Relaxed structures from a DFT study of these cases:
- an O vacancy with added 2 H near the interface of HfO2/SiO2 on Si0.75Ge0.25(001) strained to Si
- an O vacancy near the interface of HfO2/SiO2 on Si0.75Ge0.25(001) strained to Si

They can include metastable forms and reference structures, such as a clean host or a free molecule. Learned potentials proposed many of the starting structures, and made any amorphous part.

A periodic cell (Ge22H6Hf33O129Si100), relaxed in r2SCAN:
290
Lattice="10.8885 0 0 0 10.8885 0 1.0626 -0.3853 38.1647" pbc="T T T"
O 2.823 2.776 0.083
O 8.289 8.147 0.129
Si 4.031 3.871 0.227
Si 9.458 9.279 0.204
Si 1.576 1.758 0.331
Si 1.979 7.065 0.296
Si 4.046 9.398 0.28
Si 7.186 6.989 0.403
Si 7.485 1.811 0.489
Si 9.122 3.581 0.487
Ge 2.804 0.065 1.543
Si 0.222 8.144 1.501
Si 8.494 0.059 1.637
Si 5.657 2.78 1.609
Si 3.05 5.514 1.64
Ge 5.565 8.188 1.627
Ge 8.281 5.398 1.735
Ge 10.933 2.762 1.765
Si 4.271 1.384 2.938
Ge 1.534 4.221 2.995
Si 9.785 6.799 2.962
Si 1.495 9.53 2.97
Ge 6.995 9.622 2.966
Si 6.891 4.099 3.135
Si 4.312 6.816 3.111
Si 9.742 1.303 3.176
Ge 8.377 8.169 4.344
Si 5.588 0.048 4.371
Ge 2.906 2.745 4.354
Si 8.319 2.721 4.428
Si 0.176 5.515 4.433
Si 2.885 8.207 4.369
Si 0.231 -0.038 4.47
Si 5.623 5.48 4.513
Si 1.562 1.377 5.799
Si 6.947 1.374 5.753
Si 4.229 4.112 5.784
Si 9.707 4.104 5.778
Si 7.016 6.839 5.817
Si 1.537 6.861 5.755
Si 9.71 9.529 5.774
Si 4.258 9.557 5.766
Ge 8.324 0.011 7.139
Ge 5.58 2.721 7.143
Si 2.937 0.051 7.161
Si 11.07 2.738 7.155
Ge 2.873 5.486 7.16
Si 8.379 5.481 7.166
Si 5.631 8.202 7.159
Ge 11.037 8.155 7.168
Si 9.708 1.38 8.524
Si 1.509 4.109 8.549
Ge 6.969 4.125 8.533
Si 4.289 6.826 8.533
Ge 1.534 9.581 8.533
Si 4.26 1.376 8.588
Si 9.688 6.807 8.596
Si 6.974 9.543 8.564
Si 5.655 0.034 9.94
Si 11.001 0.009 9.911
Ge 8.331 2.712 9.946
Si 2.911 2.794 9.904
Si 5.595 5.468 9.933
Si 11.056 5.454 9.945
Ge 2.934 8.188 9.931
Si 8.326 8.191 9.944
Si 1.514 1.4 11.141
Si 9.664 4.125 11.295
Si 1.535 6.822 11.295
Si 6.942 6.827 11.276
Si 4.323 9.568 11.288
Si 6.979 1.349 11.391
Si 4.276 4.115 11.354
Si 9.661 9.551 11.356
Ge 2.905 0.101 12.525
Ge 11.012 2.661 12.555
Si 2.925 5.54 12.679
Ge 8.278 5.484 12.701
Ge 5.615 8.165 12.73
Si 11.077 8.179 12.661
Si 8.292 -0.025 12.808
Si 5.634 2.731 12.756
Ge 1.52 4.094 13.877
Si 1.585 9.6 13.907
Si 9.707 6.856 14.049
Si 4.259 1.332 14.066
Si 9.734 1.32 14.081
Si 6.942 4.101 14.172
Si 4.166 6.898 14.177
Ge 6.941 9.481 14.319
Si 2.637 2.544 15.212
Si 10.874 5.23 15.231
Si 0.524 0.214 15.346
Si 8.68 2.973 15.329
Si 5.782 5.763 15.424
Si 3.208 8.764 15.366
H 9.663 9.533 15.41
Si 5.005 10.411 15.403
Si 8.734 8.385 15.543
H 6.881 6.755 15.632
O 1.552 1.434 15.708
O 9.775 4.119 15.8
H 0.754 5.842 16.336
O 3.085 3.324 16.567
O 8.173 2.188 16.674
H 5.267 -0.051 16.808
O 11.268 10.392 16.827
O 5.166 5.487 16.92
O 2.446 8.65 16.85
O 8.779 7.952 17.148
Si 1.28 9.386 17.733
O 6.505 3.58 18.046
Si 2.617 3.361 18.116
Si 7.872 2.719 18.173
O 1.093 3.96 18.243
O 10.059 5.893 18.195
Si 5.335 4.669 18.292
O 11.157 8.278 18.347
Si 9.752 7.474 18.37
O 2.697 1.868 18.715
O 9.252 3.447 18.665
O 3.853 4.196 18.79
Si 10.529 4.469 18.828
O 1.992 10.211 18.933
O 7.439 1.516 19.139
O 5.952 5.579 19.481
Si 2.096 0.75 19.704
O 8.988 7.718 19.809
O 0.597 1.282 20.068
O 6.684 10.073 20.152
Si 7.545 0.552 20.421
O 10.752 4.706 20.401
O 9.145 0.271 20.585
O 2.969 0.6 21.05
Si 6.397 5.184 20.989
Si 10.407 1.035 21.22
O 7.842 4.526 21.25
Si 9.202 7.984 21.398
Hf 6.013 8.801 21.481
O 5.295 4.149 21.617
O 6.396 6.658 21.692
O 10.377 8.946 21.74
O 7.097 1.207 21.82
O 3.267 5.755 21.831
Hf 9.728 4.459 22.003
O 10.041 2.412 22.073
O 4.162 8.229 22.052
O 7.868 8.571 22.231
O 2.856 3.144 22.346
O 9.332 6.576 22.256
O 1.562 7.694 22.311
Si 3.898 4.363 22.368
O 11.048 0.273 22.502
Si 3.025 7.183 22.536
O 5.406 10.274 22.744
Hf 3.159 1.035 22.967
O 11.299 4.814 23.317
Hf 0.701 9.228 23.284
Hf 7.59 6.635 23.51
O 2.591 9.952 23.452
Hf 6.588 0.847 23.706
O 4.914 1.958 23.754
O 1.592 1.809 23.902
O 3.846 4.6 24.024
O 6.477 5.006 23.99
Hf 10.44 1.533 24.124
O 8.866 4.861 24.124
O 8.414 1.981 24.176
O 3.353 7.205 24.212
O 5.887 7.614 24.216
Hf 1.851 3.824 24.343
Hf 4.446 9.19 24.291
O 11.47 7.823 24.821
Hf 10.435 6.029 24.904
O 10.637 10.593 24.897
O 8.739 7.452 24.961
O 6.224 10.145 25.06
O 3.72 0.336 25.221
Hf 7.509 3.604 25.182
Hf 5.046 5.922 25.154
O 11.002 3.069 25.424
O 1.385 5.476 25.638
O 6.588 1.667 25.718
Hf 4.549 2.196 25.892
O 2.721 3.004 26.066
O 5.593 4.008 26.099
Hf 2.161 7.314 26.175
O 3.719 8.771 26.194
O 6.705 6.266 26.491
O 3.764 6.021 26.675
O 8.604 9.763 26.692
O 9.794 5.988 26.778
Hf 6.82 -0.252 26.926
O 1.455 0.769 27.01
Hf 8.3 7.581 26.954
O 1.281 9.113 27.032
Hf 10.523 10.414 26.952
O 8 3.752 27.075
Hf 3.021 10.469 27.067
O 9.923 1.446 27.196
Hf 0.938 2.708 27.321
O 4.693 0.881 27.518
O 6.493 8.808 27.723
Hf 6.511 4.908 28.059
O 1.947 6.898 28.236
O 9.973 7.938 28.189
O 7.267 1.124 28.36
O 10.391 3.905 28.368
Hf 8.877 2.487 28.543
O 2.24 3.783 28.482
O 4.904 3.658 28.615
Hf 3.378 5.463 28.657
O 8.024 6.164 28.716
Hf 9.955 5.845 28.918
O 5.223 6.378 29.014
O 2.769 9.716 29.029
O 10.619 10.327 29.036
Hf 0.833 8.504 29.142
Hf 5.596 1.872 29.369
O 0.921 1.858 29.508
O 7.297 3.46 29.567
Hf 5.759 8.32 29.552
O 5.407 10.477 29.825
O 3.725 1.5 30.058
O 11.069 6.928 30.278
O 9.276 1.874 30.439
Hf 2.352 2.96 30.362
O 2.901 5.104 30.543
O 7.376 8.195 30.527
Hf 10.895 0.481 30.747
Hf 3.603 10.356 30.683
O 9.531 4.661 30.895
O 0.914 9.353 31.05
O 4.395 8.461 31.05
O 5.844 2.498 31.401
Hf 7.923 3.235 31.557
O 1.941 0.849 31.761
O 1.046 3.68 31.812
Si 10.567 4.496 32.115
Si 7.702 8.394 32.097
O 3.492 3.371 32.232
O 7.062 4.921 32.226
Hf 11.155 7.86 32.303
O 9.873 0.082 32.437
O 2.382 7.205 32.421
O 9.162 7.831 32.363
O 7.453 9.941 32.469
Hf 2.504 5.176 32.618
Si 4.823 2.593 32.674
O 7.797 1.695 32.788
O 11.224 5.805 32.785
O 6.488 7.581 32.911
O 3.203 9.829 32.862
O 4.254 1.108 33.045
Si 8.399 0.235 33.08
O 4.71 5.934 33.095
Hf 4.043 7.943 33.121
Si 2.74 0.468 33.15
O 9.74 3.578 33.21
Si 6.36 5.928 33.242
O 5.428 3.316 34.006
O 11.183 8.717 34.092
O 1.91 0.773 34.464
O 2.425 5.179 34.58
O 8.248 0.053 34.703
O 7.169 5.828 34.656
Si 9.96 3.426 34.873
O 3.402 7.592 34.976
O 11.488 2.878 35.207
O 8.768 2.497 35.411
O 9.621 4.905 35.414
O 9.242 7.461 35.395
O 3.47 2.536 35.481
Si 5.097 2.791 35.532
Si 10.741 8.129 35.521
Si 1.937 1.957 35.583
Si 8.472 6.051 35.612
Si 2.422 6.431 35.6
Si 7.786 1.229 35.71
O 6.174 1.556 35.663
O 11.803 6.964 35.879
O 5.429 3.784 36.785
O 10.797 9.203 36.771
O 1.837 1.268 37.046
O 2.826 5.856 37.07
O 7.855 5.976 37.112
O 8.105 0.765 37.214
H 5.761 9.588 37.239
H 10.685 3.633 37.335
O 3.992 7.917 37.97

A periodic cell (Ge22H6Hf33O129Si100), relaxed in r2SCAN:
290
Lattice="10.8885 0 0 0 10.8885 0 1.0626 -0.3853 38.1647" pbc="T T T"
O 2.826 2.762 0.08
O 8.292 8.136 0.127
Si 4.034 3.857 0.226
Si 9.461 9.267 0.202
Si 1.578 1.745 0.326
Si 1.981 7.051 0.294
Si 4.049 9.386 0.282
Si 7.189 6.978 0.399
Si 7.486 1.798 0.486
Si 9.124 3.568 0.486
Ge 2.805 0.051 1.543
Si 0.224 8.129 1.498
Si 8.494 0.045 1.634
Si 5.658 2.765 1.608
Si 3.05 5.499 1.638
Ge 5.567 8.173 1.627
Ge 8.281 5.385 1.733
Ge 10.935 2.746 1.762
Si 4.272 1.369 2.937
Ge 1.535 4.203 2.995
Si 9.786 6.784 2.96
Si 1.495 9.515 2.969
Ge 6.997 9.607 2.966
Si 6.891 4.086 3.132
Si 4.312 6.8 3.108
Si 9.742 1.288 3.172
Ge 8.377 8.153 4.345
Si 5.588 0.032 4.37
Ge 2.907 2.727 4.356
Si 8.318 2.707 4.424
Si 0.175 5.498 4.431
Si 2.885 8.191 4.367
Si 5.622 5.464 4.512
Si 0.228 10.834 4.467
Si 6.947 1.36 5.749
Si 1.559 1.357 5.798
Si 4.229 4.097 5.785
Si 9.705 4.089 5.775
Si 1.538 6.844 5.753
Si 7.013 6.824 5.817
Si 4.257 9.539 5.764
Si 9.711 9.511 5.775
Ge 8.324 -0.003 7.135
Ge 5.579 2.703 7.143
Si 2.93 0.026 7.161
Si 11.068 2.724 7.151
Ge 2.871 5.47 7.161
Si 8.375 5.464 7.165
Ge 11.039 8.136 7.169
Si 5.628 8.186 7.16
Si 9.711 1.361 8.52
Si 1.504 4.094 8.55
Ge 6.966 4.107 8.533
Si 4.285 6.81 8.537
Ge 1.54 9.55 8.546
Si 4.249 1.358 8.58
Si 9.685 6.79 8.594
Si 6.971 9.533 8.56
Si 5.637 0.016 9.932
Si 11.007 -0.009 9.908
Ge 8.335 2.694 9.939
Si 2.901 2.772 9.9
Si 5.588 5.448 9.934
Si 11.05 5.437 9.948
Si 8.33 8.185 9.935
Ge 2.936 8.155 9.96
Si 1.516 1.374 11.149
Si 9.669 4.098 11.297
Si 1.523 6.787 11.324
Si 6.943 6.821 11.254
Si 4.325 9.553 11.306
Si 6.962 1.341 11.368
Si 4.258 4.093 11.35
Si 9.668 9.541 11.351
Ge 2.909 0.091 12.55
Ge 11.009 2.621 12.567
Si 5.627 2.723 12.743
Si 2.893 5.47 12.712
Ge 8.283 5.483 12.67
Ge 5.633 8.144 12.736
Si 11.079 8.178 12.675
Si 8.268 -0.038 12.774
Ge 1.518 3.984 13.948
Si 1.601 9.581 13.933
Si 9.568 1.426 14.048
Si 9.711 6.83 14.03
Si 4.299 1.306 14.075
Si 6.878 4.171 14.127
Si 4.147 6.876 14.15
Ge 6.991 9.457 14.323
Si 10.875 5.215 15.221
Si 2.692 2.448 15.299
Si 8.569 3.09 15.306
O 10.238 0.667 15.357
Si 5.76 5.801 15.409
Si 3.246 8.716 15.354
Si 5.044 10.369 15.4
H 6.852 6.804 15.581
Si 8.749 8.312 15.576
H 9.812 9.342 15.627
Si 0.779 -0.029 15.707
O 9.718 4.172 15.802
O 1.797 1.235 15.938
H 0.748 5.851 16.317
O 8.072 2.295 16.643
O 3.131 3.337 16.592
H 5.287 -0.087 16.807
O 5.21 5.501 16.921
O 2.511 8.572 16.858
O 8.65 7.822 17.164
Si 1.304 9.46 17.569
Si 2.636 3.406 18.135
Si 7.862 2.762 18.176
O 6.469 3.589 18.169
O 1.099 3.971 18.222
O 10.16 5.955 18.228
O 11.04 8.458 18.156
Si 5.334 4.724 18.319
Si 9.734 7.51 18.345
O 9.248 3.508 18.628
O 2.737 1.935 18.777
O 3.836 4.291 18.805
Si 10.549 4.495 18.824
O 1.964 10.283 18.82
O 7.516 1.505 19.109
O 5.949 5.657 19.491
Si 2.094 0.77 19.68
O 9.021 7.758 19.806
O 0.591 1.295 20.045
O 6.7 10.086 20.138
Si 7.566 0.561 20.408
O 10.771 4.685 20.403
O 9.159 0.259 20.611
O 2.947 0.56 21.032
Si 6.411 5.21 20.982
Si 10.423 1.039 21.218
O 7.857 4.543 21.224
Si 9.217 8 21.401
Hf 6.03 8.809 21.465
O 5.312 4.164 21.598
O 6.416 6.671 21.707
O 7.097 1.23 21.795
O 3.277 5.758 21.824
O 10.393 8.956 21.755
Hf 9.735 4.464 21.999
O 10.052 2.415 22.071
O 4.183 8.23 22.051
O 9.341 6.585 22.246
O 7.881 8.588 22.227
O 2.876 3.14 22.318
Si 3.912 4.364 22.35
O 1.581 7.702 22.305
O 11.088 0.285 22.492
Si 3.043 7.186 22.531
O 5.424 10.278 22.73
Hf 3.166 1.033 22.941
O 11.313 4.818 23.311
Hf 0.723 9.235 23.286
O 2.614 9.954 23.449
Hf 7.604 6.643 23.513
Hf 6.603 0.856 23.685
O 4.921 1.954 23.736
O 1.615 1.817 23.896
O 3.862 4.595 24.009
O 6.493 5.008 23.983
Hf 10.458 1.539 24.117
O 8.881 4.868 24.119
O 8.431 1.984 24.166
O 3.371 7.203 24.207
O 5.904 7.616 24.226
Hf 1.867 3.83 24.334
Hf 4.467 9.193 24.285
O 11.49 7.825 24.818
Hf 10.453 6.033 24.9
O 10.655 10.599 24.888
O 8.761 7.46 24.959
O 6.244 10.153 25.045
Hf 5.059 5.919 25.147
O 3.736 0.336 25.218
Hf 7.523 3.606 25.177
O 11.018 3.072 25.416
O 1.402 5.478 25.632
O 6.599 1.672 25.7
Hf 4.559 2.195 25.875
O 2.736 3.01 26.059
O 5.606 4.008 26.092
Hf 2.179 7.316 26.171
O 3.735 8.773 26.188
O 6.724 6.264 26.484
O 3.78 6.022 26.67
O 8.621 9.767 26.684
O 9.81 5.989 26.773
Hf 6.838 -0.247 26.912
Hf 10.541 10.418 26.945
O 1.472 0.772 27.004
Hf 8.316 7.584 26.95
O 1.298 9.116 27.027
O 8.014 3.752 27.069
Hf 3.038 10.472 27.062
O 9.939 1.449 27.188
Hf 0.954 2.711 27.314
O 4.708 0.89 27.51
O 6.508 8.815 27.713
Hf 6.526 4.911 28.053
O 1.963 6.901 28.231
O 9.988 7.939 28.184
O 7.28 1.128 28.348
O 10.405 3.906 28.362
Hf 8.892 2.487 28.536
O 2.254 3.784 28.477
O 4.917 3.667 28.614
Hf 3.395 5.464 28.652
O 8.039 6.165 28.711
Hf 9.97 5.846 28.912
O 5.238 6.384 29.007
O 2.784 9.718 29.025
O 10.634 10.329 29.028
Hf 0.848 8.505 29.136
Hf 5.609 1.875 29.359
O 0.933 1.86 29.502
Hf 5.773 8.325 29.543
O 7.31 3.459 29.561
O 5.421 10.482 29.818
O 3.738 1.503 30.05
O 11.084 6.928 30.273
O 9.288 1.872 30.432
Hf 2.364 2.961 30.356
O 2.913 5.106 30.537
O 7.388 8.196 30.519
Hf 10.908 0.481 30.741
Hf 3.619 10.359 30.678
O 9.543 4.659 30.891
O 4.411 8.465 31.045
O 0.923 9.354 31.044
O 5.856 2.497 31.395
Hf 7.935 3.234 31.551
O 1.953 0.849 31.753
O 1.058 3.68 31.807
Si 10.579 4.495 32.111
Si 7.713 8.393 32.09
O 3.504 3.371 32.225
O 7.073 4.919 32.22
Hf 11.166 7.86 32.297
O 9.885 0.081 32.431
O 2.393 7.205 32.414
O 9.173 7.829 32.355
O 7.465 9.94 32.462
Hf 2.516 5.176 32.611
Si 4.835 2.592 32.668
O 7.809 1.694 32.782
O 11.235 5.804 32.779
O 6.5 7.58 32.904
O 3.214 9.828 32.856
O 4.264 1.107 33.037
Si 8.411 0.233 33.073
Si 2.75 0.467 33.143
O 4.721 5.933 33.087
Hf 4.053 7.942 33.115
O 9.752 3.577 33.206
Si 6.371 5.927 33.234
O 5.436 3.313 34.003
O 11.191 8.714 34.089
O 1.918 0.771 34.456
O 2.436 5.175 34.573
O 7.177 5.824 34.65
O 8.259 0.049 34.696
Si 9.969 3.422 34.869
O 3.413 7.588 34.971
O 11.497 2.874 35.205
O 8.777 2.493 35.407
O 9.629 4.901 35.411
O 9.25 7.455 35.391
O 3.478 2.529 35.477
Si 5.105 2.785 35.527
Si 10.749 8.124 35.517
Si 1.945 1.951 35.579
Si 8.479 6.046 35.607
Si 2.432 6.427 35.594
Si 7.795 1.224 35.703
O 6.183 1.55 35.655
O 11.813 6.96 35.873
O 5.434 3.774 36.784
O 10.803 9.194 36.77
O 1.842 1.259 37.039
O 2.833 5.847 37.064
O 7.86 5.968 37.107
O 8.111 0.758 37.208
H 5.764 9.576 37.24
H 10.685 3.618 37.333
O 3.995 7.905 37.972

A periodic cell (Ge22H6Hf33O129Si100, charge +2), relaxed in r2SCAN:
290
Lattice="10.8885 0 0 0 10.8885 0 1.0626 -0.3853 38.1647" pbc="T T T"
O 2.838 2.765 0.095
O 8.305 8.136 0.15
Si 4.045 3.861 0.224
Si 9.472 9.268 0.208
Si 1.587 1.748 0.322
Si 1.992 7.052 0.294
Si 4.062 9.387 0.277
Si 7.201 6.976 0.403
Si 7.499 1.801 0.484
Si 9.137 3.571 0.484
Ge 2.818 0.054 1.538
Si 0.237 8.131 1.504
Si 8.509 0.05 1.637
Si 5.672 2.77 1.609
Si 3.066 5.502 1.641
Ge 5.578 8.175 1.626
Ge 8.295 5.384 1.736
Ge 0.058 2.748 1.762
Si 4.286 1.369 2.933
Ge 1.548 4.206 2.991
Si 9.8 6.783 2.962
Si 1.514 9.518 2.967
Ge 7.009 9.609 2.963
Si 6.909 4.085 3.136
Si 4.329 6.803 3.11
Si 9.76 1.29 3.175
Ge 2.92 2.729 4.349
Ge 8.388 8.152 4.342
Si 5.602 0.033 4.368
Si 8.338 2.707 4.426
Si 0.192 5.498 4.432
Si 2.903 8.194 4.367
Si 5.644 5.468 4.514
Si 0.251 10.837 4.467
Si 6.966 1.357 5.746
Si 1.557 6.844 5.749
Si 1.58 1.361 5.802
Si 4.245 4.097 5.775
Si 9.727 4.087 5.778
Si 7.033 6.824 5.827
Si 4.277 9.54 5.765
Si 9.729 9.512 5.764
Ge 8.345 -0.007 7.128
Ge 5.597 2.707 7.13
Si 2.957 0.033 7.163
Si 0.199 2.723 7.16
Ge 2.893 5.471 7.153
Si 8.404 5.461 7.17
Ge 11.053 8.137 7.157
Si 5.642 8.187 7.168
Si 9.725 1.354 8.521
Si 1.538 4.094 8.547
Ge 6.983 4.103 8.527
Si 4.296 6.806 8.542
Ge 1.55 9.555 8.528
Si 4.285 1.365 8.579
Si 9.72 6.788 8.596
Si 7.001 9.529 8.558
Si 5.686 0.028 9.928
Si 11.027 -0.012 9.908
Ge 8.335 2.676 9.939
Si 2.938 2.778 9.9
Si 5.613 5.446 9.931
Ge 2.924 8.154 9.946
Si 8.352 8.171 9.934
Si 11.097 5.443 9.951
Si 1.54 1.383 11.132
Si 4.326 9.571 11.246
Si 9.697 4.086 11.253
Si 6.967 6.808 11.263
Si 9.686 9.522 11.348
Si 6.988 1.332 11.415
Si 4.3 4.097 11.358
Si 1.548 6.793 11.36
Ge 2.941 0.096 12.514
Ge 11.04 2.647 12.533
Ge 8.32 5.446 12.657
Si 2.974 5.502 12.724
Ge 5.63 8.18 12.678
Si 11.065 8.17 12.712
Si 8.34 -0.047 12.799
Si 5.641 2.722 12.784
Ge 1.541 4.049 13.89
Si 1.643 9.573 13.886
Si 4.272 1.314 14.09
Si 9.775 1.294 14.056
Si 9.708 6.787 14.092
Si 7.029 4.063 14.173
Si 4.261 6.901 14.187
Ge 6.961 9.488 14.297
Si 2.624 2.485 15.239
Si 0.546 0.171 15.299
Si 10.905 5.171 15.262
Si 6.115 5.927 15.301
Si 8.738 2.911 15.352
Si 7.948 7.582 15.43
Si 3.238 8.755 15.385
Si 5.035 10.401 15.423
O 1.563 1.363 15.787
O 9.824 4.054 15.85
H 0.78 5.82 16.35
O 3.075 3.321 16.567
O 8.195 2.116 16.68
O 11.129 10.231 16.691
H 5.334 -0.08 16.827
H 4.406 6.099 16.896
O 2.429 8.629 16.851
O 5.271 5.66 16.953
O 8.565 7.91 17.253
H 8.046 8.642 17.626
Si 1.219 9.373 17.679
O 6.53 3.622 17.881
Si 2.603 3.365 18.117
O 9.99 5.849 18.141
Si 7.864 2.689 18.159
O 1.085 3.971 18.242
O 11.1 8.241 18.292
Si 5.396 4.641 18.356
Si 9.758 7.394 18.467
O 9.236 3.415 18.659
O 3.864 4.275 18.704
O 2.723 1.905 18.761
Si 10.507 4.437 18.84
O 1.883 10.279 18.834
O 7.322 1.561 19.151
O 6.034 5.548 19.493
Si 2.062 0.764 19.711
O 8.96 7.71 19.831
O 0.579 1.328 20.065
O 6.691 10.055 20.135
Si 7.511 0.561 20.424
O 10.72 4.756 20.383
O 9.127 0.337 20.505
O 2.933 0.55 21.036
Si 6.432 5.195 21.051
Si 10.378 1.067 21.216
O 7.862 4.511 21.261
Si 9.198 8.013 21.443
Hf 5.992 8.833 21.541
O 5.289 4.171 21.597
O 6.439 6.688 21.682
O 10.404 8.962 21.674
O 7.081 1.185 21.829
O 3.246 5.751 21.809
O 4.141 8.206 21.872
Hf 9.742 4.479 22.046
O 10.032 2.446 22.059
O 2.882 3.127 22.317
O 9.332 6.6 22.265
O 1.556 7.704 22.287
O 7.884 8.617 22.261
Si 3.889 4.372 22.363
O 10.983 0.277 22.492
Si 3.028 7.203 22.489
O 5.341 10.308 22.765
Hf 3.18 1.031 22.965
O 11.319 4.829 23.312
Hf 0.704 9.235 23.276
O 2.59 9.948 23.441
Hf 7.603 6.683 23.55
Hf 6.589 0.856 23.741
O 4.918 1.973 23.77
O 1.595 1.8 23.872
O 3.838 4.621 24.008
O 6.485 5.041 23.954
Hf 10.44 1.53 24.145
O 8.879 4.88 24.119
O 8.414 1.99 24.165
O 3.38 7.252 24.162
O 5.884 7.667 24.168
Hf 1.856 3.819 24.351
Hf 4.427 9.235 24.355
O 11.488 7.829 24.806
Hf 10.449 6.04 24.924
O 10.653 10.591 24.896
O 8.769 7.481 24.973
Hf 5.046 5.943 25.131
O 6.232 10.158 25.071
O 3.723 0.33 25.219
Hf 7.505 3.62 25.173
O 11.015 3.075 25.416
O 1.401 5.481 25.634
O 6.596 1.681 25.726
Hf 4.557 2.207 25.917
O 2.727 3.005 26.057
O 5.592 4.026 26.055
Hf 2.165 7.319 26.184
O 3.726 8.774 26.225
O 6.72 6.275 26.448
O 3.774 6.036 26.653
O 8.607 9.779 26.698
O 9.814 6 26.786
Hf 6.819 -0.25 26.956
O 1.461 0.778 27.007
Hf 8.309 7.599 26.974
O 1.284 9.117 27.035
Hf 10.525 10.423 26.965
O 8.005 3.763 27.056
Hf 3.013 10.476 27.101
O 9.928 1.459 27.184
Hf 0.941 2.715 27.337
O 4.704 0.871 27.516
O 6.511 8.797 27.724
Hf 6.518 4.919 28.04
O 1.957 6.904 28.231
O 9.972 7.948 28.202
O 7.278 1.132 28.364
O 10.394 3.915 28.364
Hf 8.882 2.497 28.545
O 2.255 3.782 28.477
O 4.92 3.643 28.56
Hf 3.382 5.466 28.652
O 8.022 6.179 28.698
Hf 9.955 5.85 28.935
O 5.232 6.372 28.994
O 2.762 9.729 29.044
O 10.626 10.337 29.034
Hf 0.834 8.51 29.154
Hf 5.609 1.886 29.371
O 0.926 1.866 29.496
O 7.303 3.479 29.556
Hf 5.772 8.311 29.56
O 5.423 10.469 29.807
O 3.739 1.505 30.049
O 11.082 6.926 30.279
O 9.283 1.887 30.433
Hf 2.358 2.96 30.365
O 2.925 5.099 30.534
O 7.386 8.181 30.536
Hf 3.63 10.361 30.689
Hf 10.902 0.488 30.754
O 9.536 4.675 30.892
O 4.406 8.461 31.047
O 0.898 9.358 31.055
O 5.848 2.515 31.392
Hf 7.928 3.246 31.56
O 1.948 0.858 31.752
O 1.051 3.692 31.801
Si 10.573 4.505 32.113
Si 7.708 8.395 32.106
O 3.493 3.37 32.234
O 7.069 4.929 32.229
Hf 11.159 7.865 32.317
O 9.876 0.096 32.435
O 2.391 7.208 32.419
O 9.168 7.833 32.375
O 7.458 9.947 32.459
Hf 2.513 5.181 32.619
Si 4.829 2.597 32.671
O 7.795 1.701 32.781
O 11.23 5.809 32.788
O 6.491 7.588 32.921
O 3.208 9.832 32.851
O 4.264 1.106 33.025
Si 8.399 0.242 33.075
Si 2.747 0.472 33.143
O 4.715 5.937 33.096
Hf 4.049 7.945 33.129
O 9.745 3.581 33.202
Si 6.365 5.933 33.247
O 5.435 3.314 34.005
O 11.194 8.718 34.104
O 1.92 0.776 34.458
O 2.43 5.177 34.578
O 8.251 0.054 34.698
O 7.174 5.828 34.661
Si 9.967 3.424 34.867
O 3.407 7.59 34.981
O 11.495 2.878 35.206
O 8.777 2.496 35.411
O 9.63 4.903 35.412
O 9.25 7.459 35.407
O 3.479 2.535 35.484
Si 5.105 2.789 35.53
Si 10.75 8.125 35.529
Si 1.945 1.958 35.578
Si 8.481 6.048 35.612
Si 2.428 6.427 35.602
Si 7.794 1.228 35.706
O 6.182 1.555 35.667
O 11.812 6.961 35.891
O 5.438 3.78 36.788
O 10.807 9.198 36.782
O 1.846 1.267 37.043
O 2.836 5.846 37.072
O 7.869 5.965 37.117
O 8.115 0.76 37.213
H 5.781 9.575 37.238
H 10.705 3.631 37.337
O 4.006 7.906 37.978
